Relaxed structures from a DFT study of N on O's site in amorphous In-Zn oxide (In:Zn = 1:3)

They can include metastable forms and reference structures, such as a clean host or a free molecule. Learned potentials proposed many of the starting structures, and made any amorphous part.

A periodic cell (In18NO80Zn54, charge +1), relaxed in r2SCAN:
153
Lattice="12.4215 0 0 0 12.4215 0 0 0 12.4215" pbc="T T T"
O 0.499 1.173 0.037
O 5.854 5.366 0.017
Zn 7.333 4.114 0.156
O 10.413 6.584 0.247
O 3.277 7.174 0.203
Zn 4.852 11.168 0.165
Zn 1.345 6.906 0.262
O 6.118 0.327 0.544
Zn 10.466 4.561 0.611
In 3.799 4.992 0.635
O 0.921 10.374 0.579
O 1.564 4.787 0.679
O 5.442 9.297 0.823
O 10.802 12.323 0.871
In 4.418 1.531 1.05
Zn 1.014 2.856 1.001
In 1.881 12.186 1.317
O 7.722 7.081 1.516
O 8.311 10.722 1.482
O 8.717 4.288 1.609
O 2.435 1.789 1.748
O 4.907 3.454 1.684
O 11.662 3.467 1.741
Zn 11.023 7.612 1.697
O 0.499 7.12 1.931
O 3.936 11.891 1.918
O 8.772 1.27 1.998
Zn 6.247 5.9 2
In 4.082 8.193 2.017
In 7.205 9.03 2.082
Zn 7.277 12.386 2.104
Zn 11.252 1.357 2.273
Zn 0.681 9.431 2.298
Zn 10.125 11.024 2.255
O 4.385 6.156 2.461
O 11.117 9.37 2.521
In 0.363 5.138 2.664
Zn 8.836 5.912 2.786
Zn 8.419 2.911 2.971
O 2.414 8.764 3.088
O 1.212 11.303 3.174
O 10.526 6.529 3.314
Zn 4.995 3.017 3.501
O 2.166 4.346 3.508
Zn 2.089 2.343 3.64
O 5.671 8.616 3.57
O 10.686 12.267 3.633
O 0.229 1.718 3.737
Zn 4.476 12.354 3.705
O 8.337 8.805 3.804
O 6.468 11.981 3.836
O 7.178 5.728 3.853
O 6.826 2.499 4.044
Zn 3.74 5.494 4.133
O 3.797 1.635 4.245
Zn 2.597 10.422 4.182
In 10.253 8.537 4.385
Zn 0.103 12.285 4.425
Zn 9.358 0.659 4.604
O 9.556 2.664 4.644
O 12.208 4.686 4.68
Zn 1.69 7.82 4.706
Zn 5.992 10.225 4.719
Zn 11.531 2.878 4.807
Zn 6.719 4.268 5.003
In 7.182 7.533 5.033
O 4.767 4.194 5.097
O 12.207 7.991 5.102
O 4.21 10.983 5.083
Zn 6.598 0.951 5.277
Zn 11.203 6.19 5.324
Zn 1.607 4.632 5.45
O 2.653 6.384 5.564
O 9.309 6.921 5.86
O 2.015 9.428 5.864
Zn 3.956 2.615 6.005
O 10.317 9.882 5.996
O 8.303 0.347 6.146
O 7.086 9.502 6.204
O 2.144 3.073 6.347
O 0.266 11.791 6.257
In 12.387 9.715 6.38
O 5.751 6.858 6.557
Zn 3.496 10.33 6.748
O 5.347 1.463 6.778
O 11.222 2.424 6.762
In 9.158 2.853 6.775
O 7.314 3.849 6.781
In 8.719 10.785 6.918
Zn 3.781 7.287 6.956
O 11.821 5.887 7.229
Zn 11.565 0.562 7.281
Zn 6.551 5.443 7.658
O 4.483 9.014 7.819
Zn 11.666 3.98 7.886
In 9.705 6.487 7.868
Zn 1.127 5.885 8
In 6.471 8.438 8.03
Zn 1.733 2.469 8.099
O 10.231 11.783 8.24
Zn 4.36 0.538 8.311
In 6.497 2.433 8.276
O 9.788 4.4 8.288
O 3.184 11.454 8.334
O 0.291 9.699 8.44
O 0.555 1.018 8.548
O 7.7 6.801 8.547
O 2.528 6.984 8.493
Zn 1.267 11.627 8.551
O 8.517 2.093 8.668
O 7.887 9.957 8.79
O 0.891 4.127 8.886
O 3.395 2.075 9.054
O 5.849 4.266 9.157
O 6.056 0.643 9.383
O 10.471 7.592 9.436
Zn 1.05 8.248 9.421
Zn 11.256 10.57 9.442
Zn 9.292 0.496 9.474
Zn 4.004 10.016 9.474
Zn 6.882 11.328 9.831
Zn 9.109 8.813 9.945
Zn 4.245 3.567 10.063
O 5.437 7.376 10.1
In 9.377 3.574 10.212
Zn 12.282 1.153 10.39
Zn 6.521 5.773 10.443
O 2.591 9.037 10.388
O 0.33 11.539 10.433
In 3.403 7.002 10.476
O 10.416 1.662 10.666
O 5.421 10.434 10.706
Zn 2.94 1.259 10.848
O 0.746 6.75 10.797
O 3.15 4.908 10.891
Zn 11.171 6.508 10.856
In 0.961 4.336 10.982
O 8.295 12.111 11.022
O 11.174 4.486 11.133
O 8.291 5.25 11.082
O 10.403 10.032 11.098
Zn 6.375 1.313 11.245
Zn 1.881 10.555 11.287
N 1.27 2.119 11.411
Zn 5.998 8.683 11.44
O 4.613 2.228 11.494
O 7.954 8.65 11.523
O 7.909 2.543 11.592
O 3.106 11.987 11.817
Zn 8.727 10.443 12.021
Zn 11.727 11.087 12.133
Zn 8.537 6.882 12.181
In 9.26 1.076 12.389

A periodic cell (In18NO80Zn54, charge +1), relaxed in HSE06:
153
Lattice="12.4215 0 0 0 12.4215 0 0 0 12.4215" pbc="T T T"
O 0.512 1.189 0.021
O 5.855 5.326 0.04
Zn 7.371 4.112 0.161
O 10.415 6.603 0.249
O 3.275 7.158 0.207
Zn 4.862 11.175 0.167
Zn 1.349 6.863 0.264
O 6.121 0.346 0.548
Zn 10.469 4.589 0.619
In 3.801 4.981 0.633
O 0.92 10.395 0.58
O 1.584 4.755 0.672
O 5.428 9.292 0.831
O 10.781 12.307 0.851
In 4.405 1.529 1.04
Zn 0.985 2.836 1.029
In 1.893 12.188 1.307
O 7.702 7.092 1.508
O 8.297 10.711 1.479
O 8.718 4.304 1.629
O 2.423 1.773 1.745
O 4.858 3.436 1.692
O 11.659 3.501 1.75
Zn 11.047 7.593 1.726
O 0.504 7.062 1.937
O 3.941 11.916 1.908
O 8.817 1.295 1.966
Zn 6.242 5.902 2.005
In 4.075 8.185 2.014
In 7.194 9.028 2.081
Zn 7.298 12.4 2.092
Zn 10.115 11.006 2.246
Zn 11.164 1.333 2.29
Zn 0.68 9.472 2.305
O 4.379 6.16 2.452
O 11.126 9.367 2.532
In 0.385 5.111 2.669
Zn 8.821 5.94 2.789
Zn 8.428 2.908 2.978
O 2.409 8.762 3.075
O 1.234 11.319 3.163
O 10.496 6.565 3.341
Zn 4.993 2.999 3.506
O 2.164 4.327 3.513
Zn 2.079 2.321 3.635
O 5.672 8.617 3.558
O 10.651 12.248 3.639
O 0.195 1.722 3.715
Zn 4.48 12.351 3.701
O 8.333 8.792 3.794
O 6.472 11.995 3.823
O 7.17 5.739 3.862
O 6.831 2.505 4.042
Zn 3.737 5.49 4.124
Zn 2.597 10.41 4.182
O 3.789 1.625 4.251
In 10.242 8.537 4.392
Zn 0.088 12.284 4.388
Zn 9.366 0.652 4.657
O 9.552 2.651 4.67
O 12.207 4.699 4.675
Zn 1.686 7.833 4.716
Zn 6.003 10.231 4.701
Zn 11.532 2.89 4.813
Zn 6.708 4.27 5.006
In 7.178 7.536 5.023
O 4.765 4.192 5.082
O 12.202 8.013 5.108
O 4.216 10.974 5.072
Zn 6.602 0.953 5.28
Zn 11.221 6.21 5.337
Zn 1.608 4.64 5.445
O 2.66 6.392 5.549
O 9.319 6.922 5.877
O 2.006 9.446 5.864
Zn 3.95 2.624 5.997
O 10.309 9.863 6.006
O 8.278 0.291 6.152
O 7.094 9.49 6.185
O 0.229 11.789 6.218
O 2.146 3.096 6.364
In 12.379 9.726 6.376
O 5.765 6.853 6.551
Zn 3.509 10.322 6.741
O 5.354 1.486 6.783
O 11.215 2.438 6.771
In 9.173 2.914 6.787
O 7.325 3.869 6.781
In 8.722 10.768 6.918
Zn 3.79 7.264 6.962
O 11.842 5.889 7.245
Zn 11.566 0.561 7.272
Zn 6.575 5.458 7.684
O 4.502 9.003 7.812
Zn 11.669 3.993 7.892
In 9.713 6.503 7.87
In 6.485 8.445 7.992
Zn 1.738 2.466 8.106
Zn 1.13 5.862 8.073
O 10.226 11.787 8.235
Zn 4.375 0.548 8.316
In 6.51 2.442 8.264
O 9.791 4.425 8.304
O 3.207 11.45 8.327
O 0.296 9.706 8.425
O 0.565 0.998 8.525
O 7.711 6.838 8.534
O 2.535 6.982 8.506
O 8.523 2.12 8.646
Zn 1.288 11.617 8.553
O 7.877 9.962 8.769
O 0.882 4.106 8.92
O 3.394 2.067 9.059
O 5.852 4.253 9.155
O 6.077 0.664 9.377
O 10.461 7.586 9.439
Zn 1.076 8.267 9.414
Zn 11.261 10.58 9.432
Zn 9.284 0.515 9.452
Zn 4.016 9.999 9.466
Zn 6.879 11.332 9.828
Zn 9.093 8.807 9.938
Zn 4.241 3.56 10.061
O 5.418 7.351 10.135
In 9.383 3.588 10.216
Zn 12.281 1.148 10.359
O 2.603 9.038 10.396
O 0.339 11.535 10.426
Zn 6.483 5.743 10.487
In 3.393 6.993 10.49
O 10.415 1.671 10.646
O 5.425 10.435 10.704
O 0.756 6.747 10.791
Zn 2.929 1.262 10.854
O 3.15 4.904 10.895
Zn 11.187 6.512 10.861
In 0.962 4.295 11.005
O 8.3 12.113 11.009
O 11.175 4.485 11.14
O 8.285 5.252 11.082
O 10.399 10.036 11.08
Zn 6.374 1.328 11.247
Zn 1.886 10.555 11.296
N 1.243 2.096 11.412
Zn 5.993 8.684 11.439
O 4.606 2.223 11.498
O 7.949 8.655 11.519
O 7.93 2.543 11.581
O 3.108 11.988 11.823
Zn 8.729 10.442 12.014
Zn 11.729 11.087 12.116
Zn 8.543 6.892 12.184
In 9.27 1.069 12.354

A periodic cell (In18NO80Zn54, net moment 1 μB), relaxed in r2SCAN:
153
Lattice="12.4215 0 0 0 12.4215 0 0 0 12.4215" pbc="T T T"
In 9.266 1.064 0.012
Zn 7.325 4.133 0.128
O 3.256 7.181 0.202
Zn 4.811 11.177 0.191
O 10.413 6.592 0.28
Zn 1.335 6.936 0.281
O 10.285 11.752 0.537
O 6.072 0.337 0.554
Zn 10.501 4.571 0.605
O 1.621 4.711 0.621
In 3.807 4.979 0.6
O 0.965 10.275 0.607
Zn 0.89 2.661 0.662
O 0.075 0.828 0.755
O 5.375 9.287 0.828
In 4.391 1.544 1.02
In 1.823 12.166 1.399
O 7.689 7.067 1.519
O 2.416 1.836 1.625
O 8.735 4.291 1.588
O 8.162 10.671 1.562
O 4.955 3.461 1.658
O 11.719 3.46 1.689
Zn 11.044 7.552 1.78
O 3.886 11.861 1.936
O 8.758 1.214 2.045
Zn 6.218 5.874 1.98
O 0.499 7.011 1.963
In 4.033 8.178 2.017
In 7.13 8.993 2.106
Zn 7.233 12.347 2.101
Zn 11.513 1.37 2.325
Zn 10.034 10.97 2.292
Zn 0.635 9.448 2.369
O 4.364 6.149 2.461
In 0.543 4.99 2.559
O 11.091 9.339 2.573
Zn 8.795 5.903 2.78
Zn 8.448 2.914 2.933
O 2.369 8.72 3.112
O 1.21 11.256 3.264
O 10.42 6.582 3.397
Zn 2.148 2.325 3.535
Zn 5.035 3.041 3.479
O 2.295 4.309 3.514
O 10.773 12.309 3.514
O 5.603 8.607 3.601
Zn 4.476 12.332 3.702
O 7.139 5.725 3.848
O 8.271 8.831 3.84
O 0.333 1.738 3.888
O 6.452 11.981 3.863
O 6.863 2.501 4.021
O 3.843 1.641 4.19
Zn 3.797 5.513 4.179
Zn 2.621 10.356 4.21
Zn 9.377 0.71 4.431
In 10.185 8.55 4.44
Zn 0.13 12.294 4.495
O 9.597 2.702 4.616
O 12.281 4.702 4.585
Zn 1.649 7.777 4.719
Zn 5.993 10.223 4.736
Zn 11.559 2.921 4.826
Zn 6.771 4.244 4.997
In 7.151 7.526 5.048
O 4.813 4.185 5.111
O 12.181 8.023 5.115
O 4.201 10.984 5.104
Zn 11.223 6.183 5.233
Zn 6.631 0.96 5.262
Zn 1.641 4.55 5.414
O 2.627 6.359 5.601
O 9.214 6.968 5.879
O 2.033 9.372 5.91
Zn 3.982 2.589 5.98
O 10.326 9.951 5.99
O 8.4 0.407 6.064
O 7.076 9.544 6.234
O 0.296 11.804 6.33
O 2.188 3.04 6.364
In 12.397 9.725 6.4
O 5.705 6.882 6.555
O 5.388 1.454 6.759
O 11.243 2.436 6.761
In 9.165 2.765 6.762
O 7.347 3.829 6.777
Zn 3.479 10.357 6.771
In 8.719 10.833 6.923
Zn 3.741 7.357 6.962
O 11.769 5.895 7.125
Zn 11.589 0.601 7.338
Zn 6.498 5.424 7.596
Zn 1.118 5.977 7.806
In 9.654 6.441 7.839
O 4.487 9.047 7.837
Zn 11.663 4.013 7.87
In 6.474 8.446 8.044
Zn 1.73 2.507 8.129
O 10.229 11.826 8.246
Zn 4.376 0.552 8.297
In 6.512 2.433 8.285
O 9.79 4.369 8.287
O 3.176 11.488 8.344
O 7.644 6.75 8.546
O 2.477 7.05 8.492
O 0.312 9.739 8.459
O 0.543 1.072 8.64
Zn 1.262 11.683 8.583
O 8.533 2.074 8.687
O 0.921 4.247 8.763
O 7.89 9.956 8.789
O 3.44 2.111 9.007
O 5.869 4.28 9.131
O 6.055 0.643 9.373
O 10.43 7.523 9.396
Zn 1.043 8.272 9.443
Zn 11.271 10.622 9.432
Zn 9.305 0.493 9.537
Zn 4.006 10.055 9.481
Zn 9.13 8.817 9.948
Zn 6.883 11.314 9.851
Zn 4.262 3.604 10.038
O 5.473 7.444 10.098
In 9.409 3.569 10.229
Zn 6.586 5.828 10.368
O 2.594 9.076 10.401
In 3.444 7.077 10.469
O 0.347 11.583 10.499
Zn 12.346 1.158 10.594
O 10.442 1.653 10.74
O 5.394 10.469 10.736
Zn 2.936 1.348 10.827
O 3.214 5.003 10.825
O 0.72 6.79 10.829
In 1.024 4.513 10.859
Zn 11.125 6.529 10.864
O 10.461 9.885 10.98
O 8.243 12.124 11.008
O 11.194 4.515 11.113
O 8.311 5.263 11.087
Zn 6.395 1.298 11.246
N 1.314 2.384 11.153
Zn 1.92 10.598 11.327
O 4.639 2.267 11.469
Zn 6.042 8.736 11.463
O 7.924 2.542 11.613
O 7.985 8.691 11.557
O 3.063 12.09 11.842
Zn 8.871 10.5 12.083
Zn 11.771 10.948 12.15
Zn 8.543 6.912 12.196
O 5.851 5.388 12.41

A periodic cell (In18NO80Zn54, net moment 1 μB), relaxed in HSE06:
153
Lattice="12.4215 0 0 0 12.4215 0 0 0 12.4215" pbc="T T T"
O 5.856 5.361 0.006
Zn 7.356 4.129 0.134
O 3.265 7.178 0.205
Zn 4.812 11.181 0.192
O 10.413 6.608 0.286
Zn 1.351 6.913 0.291
O 6.065 0.344 0.548
O 10.271 11.747 0.524
Zn 10.497 4.591 0.612
O 1.636 4.718 0.618
In 3.814 4.978 0.604
O 0.954 10.287 0.605
Zn 0.876 2.666 0.682
O 0.075 0.831 0.752
O 5.367 9.287 0.839
In 4.382 1.542 1.007
In 1.818 12.177 1.378
O 7.677 7.079 1.52
O 2.412 1.835 1.601
O 8.734 4.298 1.61
O 8.153 10.661 1.564
O 4.913 3.445 1.662
O 11.72 3.488 1.691
Zn 11.059 7.546 1.802
O 3.876 11.895 1.923
O 8.765 1.226 1.986
Zn 6.218 5.881 1.989
O 0.501 6.984 1.968
In 4.035 8.176 2.019
In 7.126 8.994 2.114
Zn 7.243 12.355 2.09
Zn 11.501 1.349 2.315
Zn 10.029 10.97 2.282
Zn 0.636 9.48 2.371
O 4.363 6.156 2.452
In 0.543 4.985 2.563
O 11.094 9.344 2.585
Zn 8.788 5.92 2.785
Zn 8.47 2.885 2.935
O 2.371 8.72 3.103
O 1.226 11.276 3.247
O 10.41 6.6 3.412
Zn 2.146 2.324 3.51
Zn 5.04 3.018 3.478
O 2.283 4.309 3.508
O 10.754 12.309 3.517
O 5.61 8.607 3.592
Zn 4.47 12.33 3.697
O 8.276 8.81 3.837
O 6.442 11.987 3.85
O 0.321 1.746 3.874
O 7.14 5.736 3.86
O 6.872 2.501 4.019
O 3.829 1.637 4.189
Zn 3.793 5.511 4.167
Zn 2.615 10.353 4.206
In 10.184 8.55 4.442
Zn 9.414 0.686 4.519
Zn 0.133 12.3 4.47
O 9.596 2.679 4.647
O 12.274 4.709 4.583
Zn 1.648 7.794 4.731
Zn 5.994 10.225 4.726
Zn 11.565 2.926 4.837
Zn 6.762 4.241 4.991
In 7.161 7.526 5.049
O 4.811 4.183 5.088
O 12.177 8.037 5.126
O 4.2 10.976 5.095
Zn 11.236 6.197 5.25
Zn 6.639 0.955 5.26
Zn 1.64 4.56 5.4
O 2.637 6.368 5.588
O 9.226 6.962 5.894
O 2.012 9.399 5.903
Zn 3.972 2.6 5.966
O 10.315 9.929 6.001
O 8.371 0.34 6.076
O 7.08 9.524 6.221
O 0.257 11.804 6.303
O 2.191 3.078 6.388
In 12.383 9.736 6.398
O 5.724 6.873 6.552
O 5.391 1.476 6.756
O 11.237 2.452 6.778
In 9.182 2.836 6.779
O 7.355 3.845 6.773
Zn 3.484 10.343 6.763
In 8.716 10.808 6.927
Zn 3.759 7.325 6.969
O 11.788 5.894 7.145
Zn 11.587 0.602 7.344
Zn 6.52 5.431 7.619
In 9.659 6.456 7.846
O 4.499 9.032 7.828
Zn 11.665 4.025 7.889
Zn 1.129 5.949 7.857
In 6.481 8.444 8.02
Zn 1.732 2.505 8.139
O 10.222 11.823 8.244
Zn 4.388 0.56 8.288
In 6.522 2.436 8.269
O 9.789 4.393 8.305
O 3.192 11.482 8.336
O 0.315 9.739 8.445
O 7.65 6.775 8.544
O 2.49 7.04 8.505
O 0.55 1.057 8.635
Zn 1.277 11.677 8.586
O 8.536 2.099 8.662
O 0.915 4.231 8.807
O 7.875 9.954 8.771
O 3.441 2.103 9.008
O 5.872 4.264 9.129
O 6.069 0.658 9.36
O 10.418 7.516 9.403
Zn 1.069 8.281 9.435
Zn 11.273 10.622 9.422
Zn 9.295 0.513 9.514
Zn 4.012 10.039 9.471
Zn 6.876 11.315 9.847
Zn 9.114 8.813 9.948
Zn 4.259 3.597 10.038
O 5.459 7.425 10.121
In 9.41 3.58 10.237
Zn 6.562 5.808 10.399
O 2.604 9.07 10.405
In 3.443 7.068 10.483
O 0.349 11.571 10.493
Zn 12.336 1.141 10.591
O 10.435 1.662 10.726
O 5.394 10.465 10.73
Zn 2.946 1.331 10.819
O 3.217 5.001 10.834
O 0.727 6.782 10.832
In 1.027 4.518 10.888
Zn 11.134 6.532 10.872
O 10.452 9.887 10.962
O 8.245 12.125 10.989
N 1.314 2.378 11.135
O 11.192 4.514 11.12
O 8.31 5.266 11.091
Zn 6.392 1.307 11.241
Zn 1.914 10.585 11.335
O 4.632 2.259 11.469
Zn 6.035 8.738 11.467
O 7.935 2.545 11.591
O 7.977 8.692 11.555
O 3.057 12.079 11.838
Zn 8.865 10.5 12.076
Zn 11.758 10.941 12.137
Zn 8.545 6.92 12.206
In 9.262 1.051 12.398

A periodic cell (In18NO80Zn54, charge -1), relaxed in r2SCAN:
153
Lattice="12.4215 0 0 0 12.4215 0 0 0 12.4215" pbc="T T T"
O 5.892 5.465 0.007
In 9.268 1.117 0.056
Zn 7.337 4.176 0.13
O 3.268 7.302 0.185
O 10.431 6.55 0.294
Zn 1.343 6.97 0.303
Zn 4.782 11.13 0.26
Zn 0.894 2.369 0.596
Zn 10.562 4.521 0.599
O 1.69 4.872 0.596
In 3.828 5.136 0.583
O 0.955 10.191 0.608
O 10.213 11.779 0.553
O 5.917 0.357 0.663
O 5.46 9.244 0.809
O 0.116 0.545 0.934
In 4.343 1.719 0.895
O 7.743 7.081 1.546
In 1.9 11.982 1.521
O 11.793 3.343 1.633
O 4.921 3.561 1.642
O 8.779 4.288 1.584
O 8.13 10.696 1.559
O 2.467 1.65 1.716
Zn 11.023 7.508 1.815
Zn 6.211 5.956 1.997
O 0.471 6.978 1.991
In 4.025 8.316 2.023
O 8.715 1.221 2.088
In 7.15 9.001 2.128
O 3.792 11.21 2.11
Zn 7.204 12.357 2.111
Zn 10.014 10.952 2.301
Zn 11.556 1.305 2.386
Zn 0.593 9.372 2.386
In 0.632 4.907 2.475
O 4.358 6.253 2.467
O 11.038 9.309 2.588
Zn 8.79 5.88 2.798
Zn 8.439 2.945 2.939
O 2.332 8.645 3.143
Zn 5.018 3.037 3.443
O 1.145 11.135 3.368
O 2.353 4.237 3.49
O 10.384 6.585 3.457
Zn 2.161 2.252 3.597
O 5.609 8.642 3.625
Zn 4.458 12.258 3.594
O 10.735 12.277 3.558
O 7.12 5.747 3.857
O 8.26 8.894 3.876
O 6.432 11.992 3.867
O 0.342 1.689 3.951
O 6.85 2.525 4.007
Zn 3.799 5.527 4.15
O 3.908 1.575 4.153
Zn 2.67 10.288 4.196
Zn 9.323 0.744 4.391
O 12.327 4.674 4.511
In 10.161 8.551 4.49
Zn 0.092 12.236 4.536
O 9.594 2.73 4.608
Zn 1.64 7.734 4.733
Zn 11.56 2.922 4.823
Zn 5.981 10.25 4.77
Zn 6.745 4.256 4.994
O 4.792 4.176 5.086
In 7.13 7.561 5.061
O 12.18 8.033 5.118
O 4.192 11.007 5.136
Zn 6.603 0.972 5.247
Zn 11.297 6.167 5.179
Zn 1.669 4.508 5.385
O 2.611 6.313 5.617
O 9.139 7.036 5.907
Zn 3.991 2.562 5.956
O 2.073 9.296 5.969
O 10.343 9.954 6.038
O 8.389 0.442 6.062
O 2.179 2.962 6.304
O 7.069 9.59 6.266
In 0.003 9.701 6.427
O 0.307 11.781 6.38
O 5.676 6.914 6.558
O 5.402 1.469 6.754
O 11.226 2.455 6.755
In 9.152 2.768 6.762
O 7.339 3.838 6.769
Zn 3.475 10.382 6.788
In 8.727 10.86 6.936
Zn 3.702 7.428 6.957
O 11.749 5.907 7.071
Zn 11.569 0.615 7.324
Zn 6.484 5.444 7.574
Zn 1.113 6.018 7.764
In 9.654 6.459 7.828
Zn 11.668 4.032 7.866
O 4.5 9.088 7.863
Zn 1.748 2.553 8.127
In 6.477 8.459 8.061
Zn 4.385 0.565 8.283
In 6.501 2.448 8.299
O 9.794 4.385 8.279
O 10.211 11.877 8.268
O 3.169 11.518 8.359
O 7.638 6.749 8.544
O 2.447 7.11 8.479
O 0.296 9.771 8.49
Zn 1.251 11.715 8.546
O 0.542 1.107 8.582
O 8.525 2.103 8.71
O 0.941 4.303 8.711
O 7.913 9.961 8.804
O 3.472 2.145 8.96
O 5.877 4.307 9.114
O 6.069 0.625 9.345
O 10.448 7.506 9.406
Zn 1.005 8.299 9.482
Zn 4.013 10.101 9.501
Zn 11.299 10.709 9.481
Zn 9.279 0.514 9.579
Zn 6.881 11.298 9.832
Zn 4.249 3.643 10.002
Zn 9.195 8.846 9.961
O 5.477 7.468 10.076
In 9.413 3.587 10.229
Zn 6.604 5.86 10.337
In 3.43 7.147 10.448
O 2.579 9.138 10.389
Zn 12.388 1.29 10.495
O 0.377 11.667 10.517
Zn 2.919 1.364 10.803
O 10.447 1.663 10.761
O 3.273 5.073 10.804
O 0.734 6.807 10.831
O 5.404 10.48 10.762
In 1.085 4.48 10.865
Zn 11.157 6.506 10.873
O 10.448 9.976 10.983
O 11.202 4.501 11.101
O 8.312 5.27 11.078
O 8.159 12.192 11.056
N 1.358 2.432 11.178
Zn 6.433 1.223 11.261
O 4.713 2.273 11.367
Zn 6.081 8.732 11.447
Zn 1.913 10.643 11.353
O 8.022 8.683 11.55
O 7.913 2.554 11.653
O 3.105 12.117 11.931
Zn 8.872 10.524 12.083
Zn 8.571 6.912 12.205
Zn 11.849 11.216 12.253

A periodic cell (In18NO80Zn54, charge -1), relaxed in HSE06:
153
Lattice="12.4215 0 0 0 12.4215 0 0 0 12.4215" pbc="T T T"
In 9.263 1.101 0.012
O 5.896 5.443 0.023
Zn 7.363 4.172 0.136
O 3.272 7.291 0.187
O 10.433 6.562 0.306
Zn 1.354 6.941 0.307
Zn 4.777 11.136 0.268
O 10.211 11.776 0.541
Zn 0.889 2.369 0.594
Zn 10.559 4.534 0.607
O 1.712 4.857 0.598
In 3.838 5.13 0.582
O 0.95 10.207 0.606
O 5.908 0.367 0.662
O 5.448 9.245 0.824
O 0.113 0.549 0.935
In 4.339 1.718 0.889
In 1.9 11.994 1.502
O 11.8 3.361 1.635
O 4.893 3.547 1.644
O 8.779 4.291 1.606
O 7.733 7.095 1.552
O 8.128 10.687 1.561
O 2.471 1.646 1.701
Zn 11.044 7.499 1.842
O 8.719 1.234 2.012
Zn 6.213 5.96 2.002
O 0.475 6.937 1.992
In 4.026 8.3 2.022
In 7.145 9.005 2.134
O 3.778 11.238 2.108
Zn 7.219 12.365 2.102
Zn 10.013 10.954 2.292
Zn 11.547 1.302 2.383
Zn 0.593 9.413 2.387
In 0.643 4.891 2.473
O 4.358 6.253 2.457
O 11.044 9.312 2.603
Zn 8.784 5.893 2.801
Zn 8.467 2.902 2.941
O 2.335 8.65 3.125
Zn 5.03 3.019 3.441
O 1.156 11.158 3.351
O 2.347 4.235 3.489
O 10.372 6.6 3.478
Zn 2.162 2.251 3.575
O 5.615 8.636 3.616
Zn 4.466 12.256 3.6
O 10.72 12.286 3.558
O 0.336 1.699 3.945
O 7.122 5.757 3.866
O 8.261 8.88 3.874
O 6.433 11.992 3.856
O 6.862 2.519 4.006
O 3.901 1.574 4.149
Zn 3.799 5.526 4.14
Zn 2.676 10.296 4.174
Zn 9.377 0.708 4.511
O 12.327 4.676 4.51
In 10.155 8.549 4.495
Zn 0.101 12.244 4.519
O 9.597 2.697 4.643
Zn 1.643 7.762 4.739
Zn 11.572 2.927 4.843
Zn 5.987 10.246 4.761
Zn 6.743 4.25 4.982
O 4.795 4.175 5.066
In 7.138 7.56 5.059
O 12.175 8.045 5.128
O 4.199 10.995 5.13
Zn 6.611 0.964 5.247
Zn 11.323 6.18 5.184
Zn 1.676 4.518 5.372
O 2.619 6.328 5.601
Zn 3.988 2.57 5.94
O 9.134 7.043 5.926
O 2.043 9.339 5.944
O 10.331 9.938 6.044
O 8.357 0.366 6.085
O 2.188 2.993 6.322
O 7.07 9.563 6.259
In 12.409 9.714 6.424
O 0.264 11.784 6.362
O 5.692 6.9 6.555
O 5.404 1.485 6.754
O 11.219 2.472 6.776
In 9.168 2.847 6.784
O 7.345 3.851 6.761
Zn 3.477 10.361 6.778
In 8.72 10.827 6.945
Zn 3.726 7.381 6.967
O 11.753 5.915 7.085
Zn 11.557 0.617 7.336
Zn 6.498 5.444 7.59
Zn 1.111 6.012 7.803
In 9.65 6.477 7.833
Zn 11.665 4.054 7.885
O 4.507 9.066 7.852
In 6.478 8.452 8.043
Zn 1.75 2.558 8.136
Zn 4.39 0.571 8.284
In 6.509 2.447 8.282
O 9.788 4.41 8.295
O 3.183 11.509 8.346
O 10.199 11.869 8.268
O 7.634 6.762 8.549
O 2.458 7.103 8.49
O 0.298 9.767 8.477
Zn 1.263 11.712 8.537
O 0.548 1.097 8.569
O 8.526 2.129 8.686
O 0.935 4.302 8.733
O 7.892 9.956 8.791
O 3.467 2.136 8.966
O 5.88 4.287 9.109
O 6.08 0.64 9.337
O 10.429 7.497 9.414
Zn 1.027 8.308 9.481
Zn 4.014 10.081 9.487
Zn 11.302 10.708 9.474
Zn 9.265 0.533 9.553
Zn 6.87 11.299 9.836
Zn 4.25 3.636 10.002
Zn 9.178 8.843 9.966
O 5.463 7.458 10.094
In 9.407 3.598 10.237
Zn 6.593 5.852 10.352
O 2.587 9.13 10.398
Zn 12.384 1.293 10.477
In 3.43 7.138 10.462
O 0.378 11.662 10.505
O 10.436 1.67 10.742
Zn 2.905 1.369 10.808
O 3.277 5.072 10.807
O 0.736 6.793 10.831
O 5.396 10.476 10.756
In 1.093 4.475 10.878
Zn 11.16 6.504 10.882
O 10.439 9.975 10.966
O 8.16 12.191 11.038
O 11.189 4.499 11.106
O 8.31 5.276 11.084
N 1.342 2.438 11.173
Zn 6.424 1.237 11.257
O 4.698 2.269 11.372
Zn 1.91 10.64 11.355
Zn 6.072 8.738 11.454
O 7.92 2.559 11.625
O 8.012 8.684 11.553
O 3.097 12.113 11.927
Zn 8.873 10.523 12.079
Zn 8.575 6.92 12.22
Zn 11.846 11.223 12.24
